Relaxed structures from a DFT study of W(CH2)(CH3) adsorbed on W(110)

They can include metastable forms and reference structures, such as a clean host or a free molecule. Learned potentials proposed many of the starting structures, and made any amorphous part.

A slab (C2H5W65), relaxed in rev-vdW-DF2 with the first 32 atoms held:
72
Lattice="10.9878 0 0 -3.6626 10.3594 0 0 0 25" pbc="T T F"
W 0 0 6
W 2.747 0 6
W 5.494 0 6
W 8.241 0 6
W -0.916 2.59 6
W 1.831 2.59 6
W 4.578 2.59 6
W 7.325 2.59 6
W -1.831 5.18 6
W 0.916 5.18 6
W 3.663 5.18 6
W 6.41 5.18 6
W -2.747 7.769 6
W 0 7.769 6
W 2.747 7.769 6
W 5.494 7.769 6
W 0.916 1.295 8.243
W 3.663 1.295 8.243
W 6.41 1.295 8.243
W 9.156 1.295 8.243
W 0 3.885 8.243
W 2.747 3.885 8.243
W 5.494 3.885 8.243
W 8.241 3.885 8.243
W -0.916 6.475 8.243
W 1.831 6.475 8.243
W 4.578 6.475 8.243
W 7.325 6.475 8.243
W -1.831 9.064 8.243
W 0.916 9.064 8.243
W 3.663 9.064 8.243
W 6.41 9.064 8.243
W 0.018 0.019 10.46
W 8.252 0.002 10.491
W 1.831 2.591 10.494
W 4.587 2.576 10.487
W 7.318 2.589 10.499
W 10.065 2.596 10.492
W 3.655 5.148 10.464
W 0.907 5.181 10.489
W 6.404 5.178 10.501
W 9.146 5.188 10.497
W -2.739 7.782 10.48
W 0.002 7.77 10.488
W 2.739 7.765 10.482
W 5.494 7.771 10.483
W -0.903 10.357 10.492
W 1.845 10.352 10.501
W 0.922 1.281 12.635
W 2.737 3.874 12.639
W 4.498 6.434 12.626
W 3.685 1.304 12.659
W 6.417 1.303 12.666
W 9.145 1.295 12.661
W 0.004 3.883 12.662
W 5.488 3.897 12.717
W 8.291 3.855 12.66
W -0.94 6.463 12.665
W 1.798 6.48 12.654
W 7.34 6.475 12.726
W -1.807 9.056 12.657
W 0.925 9.062 12.667
W 6.433 9.08 12.681
W 3.691 9.032 12.777
C 5.781 5.723 14.295
H 6.954 5.614 14.464
W 5.276 7.888 14.61
H 5.438 5.143 15.173
C 4.732 8.894 16.396
H 4.915 9.98 16.374
H 3.69 8.715 16.707
H 5.405 8.451 17.163

A slab (C2H5W65), relaxed in rev-vdW-DF2 with the first 32 atoms held:
72
Lattice="10.9878 0 0 -3.6626 10.3594 0 0 0 25" pbc="T T F"
W 0 0 6
W 2.747 0 6
W 5.494 0 6
W 8.241 0 6
W -0.916 2.59 6
W 1.831 2.59 6
W 4.578 2.59 6
W 7.325 2.59 6
W -1.831 5.18 6
W 0.916 5.18 6
W 3.663 5.18 6
W 6.41 5.18 6
W -2.747 7.769 6
W 0 7.769 6
W 2.747 7.769 6
W 5.494 7.769 6
W 0.916 1.295 8.243
W 3.663 1.295 8.243
W 6.41 1.295 8.243
W 9.156 1.295 8.243
W 0 3.885 8.243
W 2.747 3.885 8.243
W 5.494 3.885 8.243
W 8.241 3.885 8.243
W -0.916 6.475 8.243
W 1.831 6.475 8.243
W 4.578 6.475 8.243
W 7.325 6.475 8.243
W -1.831 9.064 8.243
W 0.916 9.064 8.243
W 3.663 9.064 8.243
W 6.41 9.064 8.243
W -0.001 0.001 10.489
W 2.746 0 10.497
W 8.234 0 10.495
W 1.827 2.594 10.489
W 4.572 2.559 10.461
W 7.312 2.59 10.499
W 10.069 2.59 10.489
W -1.827 5.189 10.485
W 0.916 5.183 10.487
W 3.664 5.178 10.494
W 6.403 5.186 10.492
W -2.733 7.784 10.467
W 0.007 7.769 10.492
W 2.76 7.762 10.496
W 5.504 7.766 10.5
W 1.836 10.349 10.482
W 3.658 1.294 12.637
W 2.71 3.878 12.649
W 1.823 6.47 12.648
W -1.824 9.05 12.64
W 3.67 9.096 12.647
W 0.922 1.291 12.67
W 6.428 1.337 12.717
W 9.213 1.268 12.657
W 8.303 3.838 12.699
W -0.022 3.871 12.668
W 5.415 3.89 12.676
W -0.909 6.462 12.657
W 7.327 6.461 12.703
W 0.938 9.078 12.653
W 6.423 9.062 12.655
W 4.56 6.504 12.807
C 6.691 3.053 14.281
H 7.737 3.523 14.637
W 6.231 5.185 14.629
H 3.912 7.116 14.731
H 6.474 2.314 15.08
C 4.674 6.469 15.304
H 5.211 7.232 15.9
H 4.03 5.847 15.953

A slab (C2H5W65), relaxed in rev-vdW-DF2 with the first 32 atoms held:
72
Lattice="10.9878 0 0 -3.6626 10.3594 0 0 0 25" pbc="T T F"
W 0 0 6
W 2.747 0 6
W 5.494 0 6
W 8.241 0 6
W -0.916 2.59 6
W 1.831 2.59 6
W 4.578 2.59 6
W 7.325 2.59 6
W -1.831 5.18 6
W 0.916 5.18 6
W 3.663 5.18 6
W 6.41 5.18 6
W -2.747 7.769 6
W 0 7.769 6
W 2.747 7.769 6
W 5.494 7.769 6
W 0.916 1.295 8.243
W 3.663 1.295 8.243
W 6.41 1.295 8.243
W 9.156 1.295 8.243
W 0 3.885 8.243
W 2.747 3.885 8.243
W 5.494 3.885 8.243
W 8.241 3.885 8.243
W -0.916 6.475 8.243
W 1.831 6.475 8.243
W 4.578 6.475 8.243
W 7.325 6.475 8.243
W -1.831 9.064 8.243
W 0.916 9.064 8.243
W 3.663 9.064 8.243
W 6.41 9.064 8.243
W 2.754 0.001 10.499
W 5.485 0.013 10.487
W 8.241 -0.001 10.494
W 1.82 2.588 10.491
W 4.565 2.598 10.501
W 7.312 2.592 10.492
W 10.054 2.571 10.46
W 0.916 5.178 10.482
W 3.671 5.184 10.482
W 6.408 5.179 10.488
W 9.148 5.167 10.479
W -2.736 7.761 10.497
W 0.006 7.771 10.502
W 2.755 7.801 10.463
W 5.502 7.768 10.488
W -3.656 10.353 10.491
W 9.151 1.31 12.635
W 1.911 6.516 12.625
W 3.673 9.075 12.639
W 0.927 1.294 12.662
W 3.655 1.288 12.667
W 6.388 1.287 12.659
W -0.022 3.87 12.68
W 5.484 3.887 12.667
W 8.217 3.893 12.656
W -0.93 6.474 12.727
W 4.611 6.469 12.654
W 7.349 6.486 12.665
W -1.881 9.094 12.66
W 0.924 9.053 12.717
W 6.405 9.066 12.661
W 2.718 3.917 12.777
C 0.628 7.224 14.294
H -0.547 7.356 14.45
W 1.128 5.061 14.611
H 0.967 7.8 15.177
H 1.479 2.958 16.363
C 1.652 4.045 16.396
H 2.687 4.231 16.727
H 0.96 4.477 17.153

A slab (C2H5W65), relaxed in rev-vdW-DF2 with the first 32 atoms held:
72
Lattice="10.9878 0 0 -3.6626 10.3594 0 0 0 25" pbc="T T F"
W 0 0 6
W 2.747 0 6
W 5.494 0 6
W 8.241 0 6
W -0.916 2.59 6
W 1.831 2.59 6
W 4.578 2.59 6
W 7.325 2.59 6
W -1.831 5.18 6
W 0.916 5.18 6
W 3.663 5.18 6
W 6.41 5.18 6
W -2.747 7.769 6
W 0 7.769 6
W 2.747 7.769 6
W 5.494 7.769 6
W 0.916 1.295 8.243
W 3.663 1.295 8.243
W 6.41 1.295 8.243
W 9.156 1.295 8.243
W 0 3.885 8.243
W 2.747 3.885 8.243
W 5.494 3.885 8.243
W 8.241 3.885 8.243
W -0.916 6.475 8.243
W 1.831 6.475 8.243
W 4.578 6.475 8.243
W 7.325 6.475 8.243
W -1.831 9.064 8.243
W 0.916 9.064 8.243
W 3.663 9.064 8.243
W 6.41 9.064 8.243
W 0.019 0.019 10.46
W 8.252 0.002 10.491
W 1.831 2.591 10.494
W 4.587 2.576 10.487
W 7.318 2.589 10.499
W 10.065 2.596 10.491
W 3.654 5.149 10.464
W 0.907 5.181 10.488
W 6.404 5.178 10.502
W 9.146 5.188 10.497
W -2.739 7.782 10.479
W 0.002 7.77 10.488
W 2.739 7.765 10.482
W 5.494 7.771 10.482
W -0.902 10.357 10.492
W 1.845 10.351 10.501
W 0.922 1.28 12.635
W 2.737 3.874 12.639
W 4.498 6.433 12.625
W 3.684 1.303 12.659
W 6.417 1.302 12.667
W 9.145 1.295 12.662
W 0.004 3.883 12.662
W 5.486 3.897 12.717
W 8.291 3.855 12.66
W -0.939 6.463 12.665
W 1.799 6.48 12.654
W 7.339 6.475 12.727
W -1.808 9.056 12.656
W 0.926 9.062 12.668
W 6.432 9.079 12.68
W 3.692 9.031 12.777
C 5.781 5.723 14.294
H 6.956 5.595 14.452
W 5.283 7.888 14.611
H 5.442 5.149 15.177
C 4.769 8.904 16.399
H 4.935 9.992 16.365
H 3.739 8.711 16.741
H 5.471 8.476 17.15

A slab (C2H5W65), relaxed in rev-vdW-DF2 with the first 32 atoms held:
72
Lattice="10.9878 0 0 -3.6626 10.3594 0 0 0 25" pbc="T T F"
W 0 0 6
W 2.747 0 6
W 5.494 0 6
W 8.241 0 6
W -0.916 2.59 6
W 1.831 2.59 6
W 4.578 2.59 6
W 7.325 2.59 6
W -1.831 5.18 6
W 0.916 5.18 6
W 3.663 5.18 6
W 6.41 5.18 6
W -2.747 7.769 6
W 0 7.769 6
W 2.747 7.769 6
W 5.494 7.769 6
W 0.916 1.295 8.243
W 3.663 1.295 8.243
W 6.41 1.295 8.243
W 9.156 1.295 8.243
W 0 3.885 8.243
W 2.747 3.885 8.243
W 5.494 3.885 8.243
W 8.241 3.885 8.243
W -0.916 6.475 8.243
W 1.831 6.475 8.243
W 4.578 6.475 8.243
W 7.325 6.475 8.243
W -1.831 9.064 8.243
W 0.916 9.064 8.243
W 3.663 9.064 8.243
W 6.41 9.064 8.243
W 4.597 2.614 10.449
W 8.224 7.744 10.449
W 2.745 0.002 10.486
W 5.487 0.006 10.499
W 8.24 0.002 10.489
W -0.898 2.577 10.503
W 1.842 2.591 10.488
W 7.334 2.585 10.489
W -1.824 5.172 10.489
W 0.913 5.18 10.489
W 3.657 5.188 10.488
W 6.41 5.179 10.495
W -0.008 7.774 10.499
W 2.729 7.782 10.499
W 5.484 7.772 10.488
W -3.66 10.349 10.488
W 2.739 3.909 12.641
W 5.492 3.885 12.633
W 7.325 6.476 12.633
W 6.383 9.064 12.641
W 3.677 1.327 12.656
W 6.436 1.299 12.652
W 9.158 1.298 12.67
W -0.003 3.882 12.67
W 8.242 3.884 12.66
W -0.911 6.448 12.652
W 1.828 6.477 12.652
W 4.572 6.479 12.659
W -1.857 9.04 12.656
W 3.659 9.066 12.652
W 0.909 9.069 12.838
W 0.89 1.313 12.858
W -0.907 10.353 14.577
H 1.628 8.561 14.786
C 1.034 1.211 14.999
C 0.791 9.152 15.3
H 0.251 0.654 15.545
H 1.298 2.134 15.545
H 0.321 8.376 15.932
H 1.366 9.855 15.932
